Relaxed point defects in K3InSb2 (P21/c)

Each is one defect in a periodic cell, named by the atoms that it adds and removes. Nearby atoms may have rearranged, and its site needn't be the most stable one. Unless it was free, the lattice is the bulk crystal's, which may come from another functional.

One interstitial Sb atom (In16K48Sb33, charge -3), loosely relaxed in r2SCAN+rVV10:
97
Lattice="10.9841 -8.4984 0.0849 10.9841 8.4984 0.0849 -0.6307 0 17.8353" pbc="T T T"
In 6.711 3.231 0.061
Sb 6.669 -2.693 0.36
Sb 17.545 -2.463 0.37
In 17.678 2.933 0.758
K 12.202 -7.07 0.855
Sb 12.726 -2.076 0.86
Sb 12.672 6.497 0.949
K 11.811 1.337 1.171
Sb 7.885 1.372 1.656
K 9.945 -4.3 1.914
K 4.688 -0.128 1.869
K 15.468 -0.199 2.017
K 9.928 4.22 2.062
K 20.06 -0.011 2.434
K 14.679 -4.363 2.644
K 14.413 4.147 2.866
Sb 17.75 2.154 3.626
K 6.753 -2.872 3.691
K 17.767 -2.793 3.763
In 12.383 -1.515 3.819
In 12.34 7.268 3.858
K 9.426 0.008 4.035
Sb 11.659 -6.795 4.112
Sb 6.887 2.348 4.176
Sb 11.817 2.239 4.439
Sb 9.847 6.211 5.015
Sb 9.853 -2.994 5.08
K 3.806 1.546 5.206
In 9.143 -5.741 5.268
Sb 3.835 -1.844 5.34
K 14.846 1.285 5.268
In 9.359 3.254 5.442
Sb 14.878 -2.123 5.517
K 18.032 -0.153 6.407
K 6.897 -0.185 6.516
K 12.581 -4.34 6.694
K 12.636 4.526 6.733
K 6.105 -4.395 7.001
K 11.669 -0.136 7.001
K 0.61 0.028 7.04
K 6.077 4.074 7.126
Sb 8.905 -6.333 8.235
In 3.771 -1.177 8.249
Sb 8.958 2.152 8.221
K 9.297 -2.839 8.294
In 14.836 -1.244 8.309
K 9.371 5.687 8.255
Sb 3.924 1.716 8.559
Sb 15.081 1.682 8.573
Sb 6.299 -1.768 9.502
Sb 17.393 -1.798 9.528
K 12.044 2.744 9.558
In 6.546 1.194 9.691
K 11.946 -5.687 9.784
Sb 12.39 -2.249 9.81
In 17.599 1.103 9.802
Sb 12.408 6.252 9.847
K 9.787 -0.001 10.841
K 15.28 -4.109 10.928
K 20.804 0.022 10.988
K 15.254 4.303 10.986
K 8.894 4.211 11.285
K 8.776 -4.256 11.369
K 3.29 0.048 11.62
K 14.222 0.122 11.638
Sb 6.628 1.958 12.469
In 12.021 -2.934 12.73
Sb 17.581 1.942 12.654
In 12.125 5.52 12.736
K 6.469 -1.4 12.802
K 17.472 -1.381 12.79
Sb 11.647 2.544 12.866
Sb 11.425 -5.971 13.033
Sb 9.677 6.754 13.814
Sb 9.644 -1.676 13.904
In 9.135 1.371 13.936
K 3.635 2.84 13.972
In 9.006 -7.242 14.146
Sb 14.455 -2.264 14.194
Sb 3.494 -2.327 14.321
K 14.676 2.794 14.305
K 6.866 4.563 14.837
K 6.996 -4.114 15.168
K 1.264 0.001 15.477
K 12.224 0.013 15.63
K 11.402 4.214 15.945
K 11.162 -4.232 16.013
K 5.716 0.144 16.022
K 16.586 0.176 15.996
Sb 8.655 2.241 16.577
Sb 8.545 -6.628 17.016
In 14.282 -3.032 17.04
K 9.033 6.858 17.082
Sb 3.423 2.513 17.241
In 14.396 5.341 17.285
K 8.954 -1.107 17.402
Sb 14.33 2.422 17.63

One interstitial Sb atom (In16K48Sb33, charge +2, atomic moments summing to 0.5 μB), loosely relaxed in r2SCAN+rVV10:
97
Lattice="10.9841 -8.4984 0.0849 10.9841 8.4984 0.0849 -0.6307 0 17.8353" pbc="T T T"
Sb 6.663 -2.579 0.467
Sb 17.721 -2.509 0.539
In 6.947 3.048 0.693
In 17.735 2.996 0.665
K 12.246 1.407 0.904
Sb 12.713 6.512 0.948
K 12.226 -6.987 1
Sb 12.712 -2.067 1.107
K 9.536 -4.227 1.676
K 4.679 -0.161 1.949
K 15.667 -0.099 2.01
K 10.076 4.207 1.986
K 19.962 -0.065 2.387
K 9.238 0.014 2.483
K 15.33 -4.003 2.68
K 14.641 4.152 2.764
Sb 12.265 -4.482 3.476
Sb 6.978 2.302 3.601
Sb 17.795 2.313 3.627
In 12.452 6.883 3.835
K 6.882 -2.754 3.878
In 12.608 -1.014 3.92
K 17.916 -2.748 3.957
Sb 11.841 1.849 4.183
Sb 11.391 -7.13 4.316
Sb 10.314 -2.833 4.726
K 3.735 1.638 5.024
Sb 10 5.938 5.017
In 9.053 -5.833 5.312
In 9.331 2.951 5.276
Sb 3.843 -1.87 5.396
K 14.969 1.531 5.391
Sb 14.873 -1.861 5.551
K 6.794 0.141 6.349
K 18.078 -0.147 6.435
K 12.647 4.29 6.756
K 12.785 -4.222 6.905
K 5.976 -4.387 7.134
K 6.09 4.107 7.085
K 0.662 -0.117 7.178
K 11.702 0.046 7.174
K 9.423 -2.767 8.022
Sb 8.975 2.187 8.134
Sb 8.901 -6.251 8.176
In 3.817 -1.168 8.319
K 9.4 5.645 8.275
In 14.802 -1.137 8.433
Sb 3.989 1.74 8.486
Sb 14.924 1.757 8.723
Sb 6.456 -1.718 9.328
Sb 17.392 -1.751 9.488
In 6.561 1.192 9.691
K 11.958 -5.72 9.817
In 17.509 1.153 9.791
K 11.948 2.849 9.838
Sb 12.387 -2.242 9.891
Sb 12.423 6.284 9.923
K 9.745 0.025 10.89
K 15.293 -4.113 10.982
K 20.709 0.041 10.982
K 15.32 4.43 10.982
K 8.801 -4.199 11.299
K 8.772 4.253 11.371
K 3.187 0.173 11.667
K 14.135 0.134 11.783
Sb 6.552 1.952 12.537
Sb 17.569 1.974 12.601
K 6.422 -1.43 12.685
In 12.011 -2.943 12.805
K 17.402 -1.414 12.81
In 12.047 5.572 12.817
Sb 11.413 -5.932 13.084
Sb 11.401 2.555 13.083
Sb 9.61 6.802 13.845
Sb 9.59 -1.693 13.885
In 8.972 -7.193 14.105
In 8.97 1.31 14.125
K 3.606 2.815 14.181
K 14.598 2.852 14.162
Sb 3.457 -2.262 14.331
Sb 14.428 -2.291 14.408
K 6.87 -4.096 15.138
K 6.872 4.378 15.177
K 1.227 0.043 15.537
K 12.21 0.034 15.562
K 5.709 0.137 15.974
K 16.68 0.131 16.004
K 11.271 4.287 16.039
K 11.274 -4.205 16.065
Sb 8.589 -6.521 16.993
Sb 8.645 2.002 17.051
K 9.079 7.036 17.098
In 3.451 -3.082 17.153
In 14.504 -3.086 17.218
K 9.046 -1.423 17.156
Sb 3.639 2.521 17.543
Sb 14.515 2.482 17.483

One interstitial Sb atom (In16K48Sb33, charge -2, atomic moments summing to 0.5 μB), loosely relaxed in r2SCAN+rVV10:
97
Lattice="10.9841 -8.4984 0.0849 10.9841 8.4984 0.0849 -0.6307 0 17.8353" pbc="T T T"
In 6.712 3.253 0.058
Sb 6.658 -2.689 0.371
Sb 17.535 -2.443 0.391
In 17.686 2.94 0.742
K 12.19 -7.072 0.833
Sb 12.652 -2.075 0.917
Sb 12.664 6.488 0.945
K 11.802 1.349 1.109
Sb 7.866 1.377 1.638
K 9.918 -4.319 1.901
K 4.675 -0.131 1.861
K 15.453 -0.183 2.023
K 9.931 4.194 2.052
K 20.074 -0.027 2.429
K 14.655 -4.384 2.677
K 14.429 4.139 2.85
Sb 17.798 2.186 3.632
K 6.8 -2.852 3.709
K 17.781 -2.79 3.777
In 12.368 7.241 3.849
In 12.419 -1.523 3.863
K 9.35 -0.024 4.008
Sb 11.708 -6.824 4.098
Sb 6.889 2.352 4.172
Sb 11.841 2.087 4.395
Sb 9.905 6.133 4.993
Sb 9.983 -2.967 5.055
In 9.224 -5.763 5.232
K 3.83 1.496 5.212
Sb 3.843 -1.886 5.347
K 14.91 1.299 5.278
In 9.375 3.173 5.437
Sb 14.849 -2.099 5.51
K 18.073 -0.149 6.391
K 6.864 -0.15 6.528
K 12.622 -4.372 6.733
K 12.652 4.441 6.716
K 6.084 -4.4 7.003
K 0.614 0.005 7.031
K 11.679 -0.116 7.075
K 6.072 4.061 7.124
Sb 8.916 -6.291 8.182
Sb 8.969 2.141 8.226
K 9.377 5.664 8.237
K 9.314 -2.798 8.261
In 3.766 -1.19 8.259
In 14.82 -1.23 8.336
Sb 3.925 1.708 8.556
Sb 15.049 1.689 8.58
Sb 6.307 -1.775 9.493
Sb 17.395 -1.786 9.488
K 12.033 2.774 9.604
In 6.538 1.181 9.698
K 11.945 -5.701 9.797
Sb 12.395 -2.265 9.843
In 17.589 1.122 9.762
Sb 12.399 6.256 9.841
K 15.293 -4.114 10.925
K 9.792 0.005 10.859
K 20.778 0.042 10.968
K 15.248 4.314 10.99
K 8.893 4.217 11.282
K 8.786 -4.237 11.357
K 3.27 0.055 11.622
K 14.198 0.135 11.664
Sb 6.624 1.968 12.464
Sb 17.584 1.946 12.613
In 12.115 5.529 12.738
In 12.012 -2.928 12.763
K 6.462 -1.393 12.798
K 17.448 -1.38 12.765
Sb 11.634 2.557 12.89
Sb 11.416 -5.965 13.041
Sb 9.66 6.769 13.795
Sb 9.635 -1.664 13.913
In 9.122 1.38 13.936
K 3.628 2.858 13.991
In 8.994 -7.24 14.128
Sb 3.485 -2.322 14.328
Sb 14.433 -2.241 14.264
K 14.679 2.796 14.302
K 6.864 4.578 14.834
K 6.992 -4.104 15.159
K 1.253 0.006 15.472
K 12.196 0.047 15.635
K 11.381 4.243 15.945
K 11.154 -4.216 16.016
K 5.695 0.162 16.027
K 16.593 0.184 15.992
Sb 8.637 2.253 16.574
Sb 8.538 -6.623 17.005
In 14.281 -3.012 17.104
K 9.023 6.867 17.069
Sb 3.413 2.557 17.266
In 14.393 5.34 17.283
K 8.924 -1.098 17.392
Sb 14.342 2.422 17.627

One interstitial K atom (In16K49Sb32, charge +1), relaxed in r2SCAN+rVV10:
97
Lattice="10.9841 -8.4984 0.0849 10.9841 8.4984 0.0849 -0.6307 0 17.8353" pbc="T T T"
Sb 6.691 -2.562 0.421
Sb 17.718 -2.517 0.494
In 6.961 3.038 0.63
In 17.79 3.001 0.727
K 12.262 1.431 0.842
K 12.281 -7.042 0.858
Sb 12.717 -2.04 0.936
Sb 12.723 6.477 0.93
K 9.69 -4.232 1.79
K 4.639 -0.148 1.922
K 15.628 -0.135 1.952
K 10.061 4.21 1.954
K 20.067 -0.073 2.392
K 9.102 0.018 2.398
K 15.349 -4.07 2.517
K 14.572 4.114 2.764
K 12.537 -4.182 3.588
Sb 6.924 2.332 3.57
Sb 17.872 2.258 3.628
K 6.743 -2.84 3.781
In 12.347 -1.007 3.84
K 17.864 -2.685 3.934
In 12.398 6.981 3.854
Sb 11.762 1.839 4.134
Sb 11.618 -7.138 4.163
Sb 9.941 -2.515 4.887
Sb 9.977 5.882 4.979
K 3.888 1.439 5.14
In 9.295 -5.643 5.177
In 9.282 2.953 5.241
K 14.941 1.402 5.261
Sb 3.819 -1.966 5.385
Sb 14.697 -1.993 5.433
K 7.11 -0.108 6.237
K 18.183 -0.094 6.348
K 12.63 4.229 6.711
K 6.041 -4.412 7.028
K 12.545 -4.278 6.96
K 6.032 4.081 7.013
K 0.62 -0.109 7.092
K 11.598 -0.017 7.112
Sb 8.96 -6.231 8.102
Sb 8.929 2.204 8.116
K 9.351 -2.758 8.162
K 9.38 5.635 8.232
In 3.784 -1.184 8.256
In 14.773 -1.184 8.322
Sb 3.949 1.731 8.512
Sb 14.943 1.717 8.592
Sb 6.372 -1.747 9.341
Sb 17.377 -1.746 9.379
In 6.542 1.154 9.622
In 17.54 1.162 9.697
K 11.954 2.783 9.767
K 11.952 -5.738 9.853
Sb 12.372 -2.238 9.871
Sb 12.389 6.245 9.875
K 15.309 -4.103 10.921
K 9.72 0.031 10.865
K 20.71 0.03 10.947
K 15.299 4.381 10.918
K 8.781 -4.232 11.297
K 8.788 4.24 11.319
K 3.224 0.1 11.619
K 14.176 0.125 11.692
Sb 6.562 1.94 12.483
Sb 17.555 1.94 12.552
K 6.419 -1.448 12.682
K 17.417 -1.443 12.713
In 12.013 -2.949 12.767
In 12.041 5.559 12.768
Sb 11.416 2.538 13.036
Sb 11.396 -5.954 13.085
Sb 9.592 -1.703 13.839
Sb 9.593 6.785 13.814
In 8.956 -7.206 14.096
In 8.974 1.31 14.078
K 3.598 2.795 14.079
K 14.597 2.82 14.137
Sb 3.456 -2.298 14.298
Sb 14.453 -2.299 14.313
K 6.835 -4.142 15.137
K 6.846 4.363 15.126
K 1.235 0.007 15.478
K 12.244 -0.001 15.548
K 5.721 0.121 15.92
K 11.256 -4.201 16.032
K 16.705 0.123 15.966
K 11.292 4.29 16.004
Sb 8.606 -6.52 16.995
Sb 8.66 2.017 16.991
In 3.465 -3.099 17.144
In 14.495 -3.059 17.127
K 9.049 -1.41 17.098
K 9.085 7.02 17.075
Sb 3.673 2.52 17.423
Sb 14.584 2.477 17.47

One interstitial In atom (In17K48Sb32, charge +3), relaxed in r2SCAN+rVV10:
97
Lattice="10.9841 -8.4984 0.0849 10.9841 8.4984 0.0849 -0.6307 0 17.8353" pbc="T T T"
Sb 6.666 -2.614 0.473
Sb 17.744 -2.565 0.532
In 6.979 3 0.66
In 17.794 2.959 0.715
K 12.262 1.344 0.885
K 12.305 -6.925 0.978
Sb 12.736 6.482 0.95
Sb 12.652 -2.237 1.272
K 9.618 -4.279 1.884
K 15.661 -0.193 1.95
K 9.999 4.256 1.919
K 4.66 -0.185 1.954
K 9.072 0.059 2.391
K 20.25 0.035 2.519
K 15.263 -4.246 2.585
K 14.754 4.073 2.714
Sb 6.96 2.368 3.625
Sb 17.87 2.246 3.679
K 6.768 -2.812 3.847
In 12.544 6.598 3.8
In 12.287 -3.712 3.856
In 12.3 -0.721 3.883
K 17.836 -2.647 3.953
Sb 11.797 2.068 4.152
Sb 11.668 -6.442 4.251
Sb 9.961 -2.391 4.932
Sb 10.011 5.991 4.959
K 3.878 1.559 5.133
In 9.142 -5.539 5.318
K 14.938 1.365 5.28
In 9.279 2.987 5.287
Sb 14.514 -2.065 5.379
Sb 3.843 -1.884 5.41
K 7.058 -0.031 6.306
K 18.136 -0.083 6.412
K 12.655 4.299 6.825
K 0.688 -0.037 6.941
K 5.983 -4.406 7.095
K 12.53 -4.335 7.135
K 6.039 4.092 7.052
K 11.623 0.07 7.196
Sb 8.953 -6.244 8.144
Sb 8.961 2.27 8.138
K 9.362 -2.749 8.212
K 9.406 5.722 8.236
In 3.771 -1.151 8.336
In 14.715 -1.255 8.423
Sb 3.976 1.749 8.524
Sb 14.917 1.659 8.597
Sb 6.381 -1.732 9.34
Sb 17.362 -1.76 9.399
In 6.556 1.17 9.66
In 17.506 1.144 9.75
K 11.969 2.846 9.832
K 11.959 -5.838 9.931
Sb 12.387 6.312 9.898
Sb 12.346 -2.264 9.957
K 9.74 0.051 10.904
K 15.303 4.385 10.938
K 15.311 -4.118 10.972
K 20.69 0.025 10.982
K 8.803 -4.238 11.346
K 8.795 4.261 11.34
K 3.235 0.117 11.686
K 14.156 0.131 11.752
Sb 6.583 1.936 12.507
Sb 17.554 1.93 12.581
K 6.431 -1.465 12.682
In 12.005 -2.983 12.839
K 17.402 -1.471 12.759
In 12.038 5.58 12.808
Sb 11.41 2.562 13.071
Sb 11.41 -5.967 13.16
Sb 9.594 -1.709 13.895
Sb 9.592 6.787 13.864
In 8.967 -7.221 14.13
In 8.984 1.287 14.105
K 3.635 2.791 14.106
K 14.603 2.831 14.16
Sb 3.459 -2.295 14.327
Sb 14.434 -2.298 14.394
K 6.856 -4.136 15.147
K 6.955 4.348 15.14
K 1.245 0.017 15.54
K 12.22 0.045 15.509
K 5.767 0.067 15.934
K 16.737 0.098 15.981
K 11.271 4.27 16.034
K 11.298 -4.204 16.095
Sb 8.625 -6.494 17.034
Sb 8.67 1.929 17.035
In 14.615 -3.182 17.124
In 3.48 -3.134 17.133
K 9.08 7.083 17.13
K 9.058 -1.541 17.178
Sb 3.702 2.446 17.436
Sb 14.57 2.425 17.484

One interstitial In atom (In17K48Sb32, charge +1), relaxed in r2SCAN+rVV10:
97
Lattice="10.9841 -8.4984 0.0849 10.9841 8.4984 0.0849 -0.6307 0 17.8353" pbc="T T T"
Sb 6.663 -2.58 0.443
Sb 17.708 -2.539 0.529
In 6.971 3.014 0.661
In 17.761 2.995 0.735
K 12.309 -6.888 0.885
K 12.252 1.397 0.897
Sb 12.7 6.543 0.934
Sb 12.687 -2.114 1.1
K 9.66 -4.303 1.821
K 4.64 -0.152 1.939
K 15.639 -0.149 1.994
K 10.042 4.25 1.963
K 20.102 -0.058 2.43
K 9.157 0.026 2.441
K 15.279 -4.226 2.56
K 14.565 4.164 2.769
Sb 6.947 2.292 3.582
In 12.381 -3.963 3.749
Sb 17.861 2.255 3.651
K 6.764 -2.829 3.806
In 12.361 7.053 3.846
K 17.81 -2.733 3.939
In 12.383 -0.875 3.882
Sb 11.645 -6.952 4.137
Sb 11.799 1.96 4.164
Sb 10.002 -2.565 4.87
Sb 9.924 5.916 5.004
K 3.853 1.592 5.123
In 9.253 -5.67 5.225
K 14.955 1.449 5.307
In 9.257 3.013 5.281
Sb 14.653 -1.982 5.446
Sb 3.809 -1.883 5.372
K 7.027 -0.046 6.285
K 18.174 -0.123 6.378
K 12.628 4.305 6.736
K 12.586 -4.308 7.016
K 0.623 -0.082 7.035
K 6.054 4.095 7.048
K 6.025 -4.399 7.05
K 11.599 0.023 7.13
Sb 8.952 -6.243 8.129
K 9.363 -2.766 8.147
Sb 8.93 2.201 8.151
In 3.786 -1.162 8.253
K 9.367 5.657 8.261
In 14.744 -1.167 8.356
Sb 3.973 1.745 8.523
Sb 14.928 1.739 8.631
Sb 6.378 -1.746 9.343
Sb 17.349 -1.739 9.413
In 6.554 1.158 9.658
In 17.525 1.166 9.72
K 11.942 2.83 9.79
K 11.959 -5.791 9.876
Sb 12.36 -2.254 9.901
Sb 12.384 6.291 9.88
K 15.3 -4.1 10.941
K 9.732 0.031 10.894
K 15.283 4.4 10.944
K 20.688 0.027 10.971
K 8.785 -4.227 11.306
K 8.769 4.234 11.349
K 3.24 0.104 11.632
K 14.162 0.132 11.717
Sb 6.556 1.93 12.517
Sb 17.545 1.945 12.568
K 6.418 -1.466 12.681
In 11.996 -2.946 12.797
K 17.389 -1.444 12.762
In 12.032 5.569 12.779
Sb 11.384 -5.953 13.108
Sb 11.406 2.546 13.054
Sb 9.579 6.781 13.833
Sb 9.575 -1.704 13.881
In 8.944 -7.207 14.115
In 8.971 1.306 14.108
K 3.588 2.818 14.06
K 14.586 2.808 14.178
Sb 3.451 -2.304 14.303
Sb 14.414 -2.278 14.38
K 6.823 -4.137 15.15
K 6.836 4.338 15.168
K 1.236 0.01 15.505
K 12.197 0.031 15.569
K 5.752 0.089 15.912
K 11.253 -4.186 16.043
K 16.688 0.12 16.009
K 11.269 4.299 16.021
Sb 8.59 -6.51 17.004
Sb 8.676 1.986 17.026
K 9.057 7.052 17.093
In 3.433 -3.091 17.157
In 14.504 -3.112 17.175
K 9.042 -1.463 17.162
Sb 3.721 2.479 17.381
Sb 14.544 2.469 17.51

One interstitial In atom (In17K48Sb32, charge +2, atomic moments summing to 0.5 μB), relaxed in r2SCAN+rVV10:
97
Lattice="10.9841 -8.4984 0.0849 10.9841 8.4984 0.0849 -0.6307 0 17.8353" pbc="T T T"
Sb 6.674 -2.613 0.473
Sb 17.727 -2.571 0.537
In 6.968 2.997 0.665
In 17.787 2.958 0.742
K 12.318 -6.953 0.948
K 12.268 1.385 0.888
Sb 12.734 6.491 0.945
Sb 12.677 -2.182 1.228
K 9.64 -4.292 1.878
K 10 4.268 1.934
K 4.67 -0.188 1.95
K 15.662 -0.178 1.967
K 9.115 0.072 2.408
K 20.234 0.009 2.524
K 15.227 -4.299 2.592
K 14.705 4.106 2.734
Sb 6.957 2.343 3.612
Sb 17.873 2.22 3.667
In 12.301 -3.729 3.843
K 6.771 -2.852 3.842
In 12.493 6.777 3.819
In 12.319 -0.694 3.882
K 17.805 -2.673 3.951
Sb 11.835 2.12 4.144
Sb 11.695 -6.557 4.208
Sb 9.969 -2.407 4.904
Sb 9.974 5.982 4.982
K 3.895 1.53 5.155
In 9.19 -5.509 5.296
K 14.954 1.403 5.308
In 9.281 3.025 5.279
Sb 14.541 -2.034 5.39
Sb 3.845 -1.901 5.411
K 7.072 -0.041 6.297
K 18.175 -0.089 6.407
K 12.645 4.315 6.812
K 0.667 -0.04 6.953
K 6.045 4.083 7.045
K 6.014 -4.419 7.098
K 12.555 -4.346 7.103
K 11.609 0.074 7.159
Sb 8.952 2.255 8.147
Sb 8.953 -6.257 8.161
K 9.366 -2.776 8.181
In 3.781 -1.152 8.313
K 9.389 5.709 8.25
In 14.713 -1.23 8.397
Sb 3.976 1.747 8.542
Sb 14.921 1.682 8.625
Sb 6.386 -1.739 9.344
Sb 17.345 -1.765 9.403
In 17.52 1.138 9.747
In 6.566 1.166 9.659
K 11.962 2.843 9.826
K 11.957 -5.828 9.927
Sb 12.345 -2.267 9.943
Sb 12.387 6.311 9.9
K 9.743 0.04 10.905
K 15.301 4.388 10.943
K 15.304 -4.117 10.965
K 20.7 0.029 10.989
K 8.801 -4.244 11.342
K 8.788 4.247 11.345
K 3.243 0.112 11.678
K 14.162 0.115 11.746
Sb 6.578 1.93 12.514
Sb 17.554 1.926 12.59
K 6.434 -1.468 12.685
In 12.005 -2.972 12.838
K 17.402 -1.471 12.759
In 12.036 5.575 12.802
Sb 11.41 2.554 13.07
Sb 11.405 -5.964 13.156
Sb 9.591 -1.706 13.898
Sb 9.59 6.781 13.865
In 8.962 -7.219 14.138
In 8.981 1.293 14.111
K 3.626 2.803 14.095
K 14.601 2.823 14.158
Sb 3.458 -2.302 14.316
Sb 14.428 -2.296 14.404
K 6.846 -4.152 15.166
K 6.912 4.338 15.159
K 1.25 0.009 15.535
K 12.215 0.04 15.537
K 5.773 0.064 15.936
K 16.729 0.097 15.993
K 11.27 4.283 16.032
K 11.284 -4.203 16.093
Sb 8.623 -6.504 17.035
Sb 8.67 1.944 17.035
In 3.478 -3.132 17.141
K 9.074 7.07 17.135
In 14.559 -3.17 17.171
K 9.059 -1.516 17.183
Sb 3.71 2.437 17.413
Sb 14.575 2.433 17.48

Sb in place of one K atom (In16K47Sb33, charge +2), relaxed in r2SCAN+rVV10:
96
Lattice="10.9841 -8.4984 0.0849 10.9841 8.4984 0.0849 -0.6307 0 17.8353" pbc="T T T"
Sb 6.679 -2.483 0.48
Sb 17.708 -2.519 0.533
In 6.868 3.072 0.713
In 17.886 3.109 0.806
K 12.291 -7.01 0.88
K 12.279 1.408 0.856
Sb 12.691 6.497 0.916
Sb 12.709 -2.068 0.985
K 10.039 4.195 1.935
K 10.065 -4.279 1.993
K 15.613 -0.175 2.023
K 4.594 -0.066 1.994
K 9.101 0.009 2.396
K 20.065 -0.057 2.453
K 14.549 4.173 2.769
K 14.566 -4.465 2.885
Sb 6.891 2.303 3.612
Sb 17.973 2.327 3.694
In 12.247 7.071 3.739
K 6.761 -2.754 3.806
K 17.731 -2.804 3.868
In 12.387 -1.332 3.851
Sb 11.764 1.72 4.138
Sb 11.879 -6.909 4.238
Sb 9.94 -2.527 4.963
Sb 9.915 5.919 4.961
K 14.948 1.402 5.237
In 9.305 2.889 5.18
In 9.305 -5.477 5.311
Sb 3.707 -1.635 5.417
Sb 3.662 1.26 5.363
Sb 14.765 -1.945 5.48
K 7.114 -0.093 6.231
K 18.135 -0.09 6.372
K 12.583 4.272 6.64
K 12.567 -4.246 6.656
K 5.969 4.061 6.931
K 6.11 -4.39 7.064
K 0.532 -0.116 7.075
K 11.61 -0.042 7.099
Sb 8.935 2.231 8.094
Sb 8.965 -6.223 8.151
K 9.374 -2.739 8.249
K 9.324 5.66 8.22
In 14.769 -1.145 8.326
Sb 3.851 1.606 8.276
In 3.697 -1.334 8.448
Sb 14.964 1.788 8.584
Sb 6.341 -1.732 9.358
Sb 17.354 -1.727 9.419
In 6.62 1.165 9.566
In 17.528 1.175 9.734
K 11.961 -5.674 9.763
K 11.962 2.781 9.768
Sb 12.416 -2.239 9.854
Sb 12.322 6.247 9.922
K 15.299 -4.093 10.878
K 9.789 0.056 10.888
K 20.688 0.089 10.977
K 15.298 4.358 11.024
K 8.786 4.266 11.34
K 8.807 -4.229 11.354
K 3.152 0.123 11.698
K 14.221 0.113 11.705
Sb 6.503 1.968 12.401
Sb 17.573 1.952 12.597
K 6.421 -1.415 12.705
In 12.067 -2.9 12.782
K 17.409 -1.438 12.776
In 12.034 5.526 12.849
Sb 11.439 -5.927 13.043
Sb 11.407 2.543 13.056
Sb 9.594 -1.694 13.84
Sb 9.609 6.806 13.827
In 9.002 -7.162 14.134
In 8.968 1.298 14.115
K 3.617 2.857 14.136
K 14.589 2.763 14.238
Sb 3.467 -2.315 14.316
Sb 14.451 -2.264 14.416
K 6.836 -4.127 15.194
K 6.807 4.365 15.17
K 1.255 0.027 15.49
K 12.213 0.005 15.591
K 11.296 -4.189 16.022
K 5.704 0.139 15.971
K 11.269 4.278 16.043
K 16.717 0.147 16.052
Sb 8.626 1.999 17
Sb 8.649 -6.468 17.058
K 9.056 -1.469 17.13
K 9.052 7.061 17.081
In 3.501 -3.094 17.161
In 14.472 -3.084 17.289
Sb 3.652 2.511 17.456
Sb 14.648 2.51 17.586

Sb in place of one K atom (In16K47Sb33, charge -2), loosely relaxed in r2SCAN+rVV10:
96
Lattice="10.9841 -8.4984 0.0849 10.9841 8.4984 0.0849 -0.6307 0 17.8353" pbc="T T T"
Sb 6.666 -2.5 0.462
Sb 17.752 -2.494 0.507
K 12.335 -7.111 0.846
In 6.923 3.074 0.77
In 17.869 3.105 0.83
Sb 12.827 6.451 0.775
K 12.33 1.458 0.909
Sb 12.756 -2.031 0.993
K 10.027 -4.216 1.976
K 15.647 -0.143 2.04
K 10.118 4.229 1.975
K 4.559 -0.05 2.108
K 9.152 0.053 2.448
K 20.01 0.009 2.521
K 14.595 4.248 2.737
K 14.525 -4.53 2.952
Sb 6.877 2.259 3.573
In 12.134 7.169 3.634
Sb 17.891 2.404 3.726
K 17.674 -2.868 3.828
K 6.721 -2.65 3.831
In 12.378 -1.248 3.865
Sb 11.621 -6.617 4.036
Sb 11.759 1.779 4.172
Sb 9.9 -2.447 4.953
Sb 9.778 5.851 4.983
In 9.212 2.946 5.245
In 9.271 -5.393 5.327
Sb 3.101 1.319 5.306
K 14.925 1.495 5.298
Sb 3.623 -1.646 5.387
Sb 14.782 -1.869 5.46
K 6.78 0.09 6.312
K 18.135 -0.112 6.369
K 12.598 -4.212 6.642
K 12.527 4.331 6.618
K 0.436 -0.111 6.92
K 5.994 4.03 6.865
K 6.033 -4.339 7.082
K 11.581 -0.023 7.1
Sb 8.91 -6.211 8.188
K 9.347 -2.697 8.214
Sb 8.931 2.133 8.171
K 9.303 5.553 8.234
In 3.777 -1.183 8.322
In 14.773 -1.158 8.324
Sb 4.028 1.724 8.385
Sb 14.966 1.758 8.64
Sb 6.378 -1.769 9.428
Sb 17.351 -1.753 9.445
K 12.004 -5.755 9.71
In 6.553 1.153 9.724
Sb 12.405 -2.271 9.848
In 17.549 1.157 9.76
K 11.959 2.79 9.751
Sb 12.348 6.252 9.846
K 15.322 -4.173 10.877
K 9.753 0.025 10.93
K 20.724 0.022 10.962
K 15.298 4.378 10.986
K 8.82 -4.25 11.346
K 8.814 4.187 11.35
K 3.273 0.098 11.584
K 14.218 0.076 11.694
Sb 6.608 1.915 12.574
Sb 17.598 1.916 12.63
K 6.514 -1.453 12.74
In 12.064 5.514 12.736
In 12.09 -2.967 12.773
K 17.438 -1.488 12.784
Sb 11.477 -5.989 13.02
Sb 11.46 2.498 13.035
Sb 9.625 6.761 13.836
Sb 9.668 -1.748 13.896
In 9.036 -7.213 14.145
Sb 3.537 -2.368 14.142
K 3.641 2.812 14.129
In 9.012 1.291 14.19
K 14.613 2.734 14.2
Sb 14.477 -2.304 14.397
K 6.83 -4.154 15.213
K 6.845 4.318 15.226
K 1.346 -0.084 15.432
K 12.266 -0.019 15.627
K 11.352 -4.237 16.031
K 5.737 0.14 15.998
K 16.779 0.128 16.026
K 11.282 4.25 15.989
In 3.485 -3.113 17.039
Sb 8.672 -6.47 17.061
Sb 8.67 1.993 17.094
K 9.128 7.073 17.121
K 9.074 -1.468 17.169
In 14.499 -3.085 17.31
Sb 3.692 2.517 17.464
Sb 14.688 2.459 17.53
